Relaxed crystal structures

CrRe2IrPd2 (Ima2), relaxed in r2SCAN:
{"group": "Ima2", "cell": {"a": 26.532, "b": 2.748, "c": 4.779}, "sites": [["Cr", "4b", 0.25, 0.0409, 0], ["Re", "8c", 0.0814, 0.0017, 0.004], ["Ir", "4a", 0, 0, 0.6714], ["Pd", "8c", 0.1663, 0.5066, 0.1703]]}

CrIrGa (P-62m), relaxed in r2SCAN:
{"group": "P-62m", "cell": {"a": 7.197, "c": 2.839}, "sites": [["Cr", "3g", 0.6334, 0, 0.5], ["Ir", "3f", 0.3026, 0, 0], ["Ga", "2c", "1/3", "2/3", 0], ["Ga", "1b", 0, 0, 0.5]]}
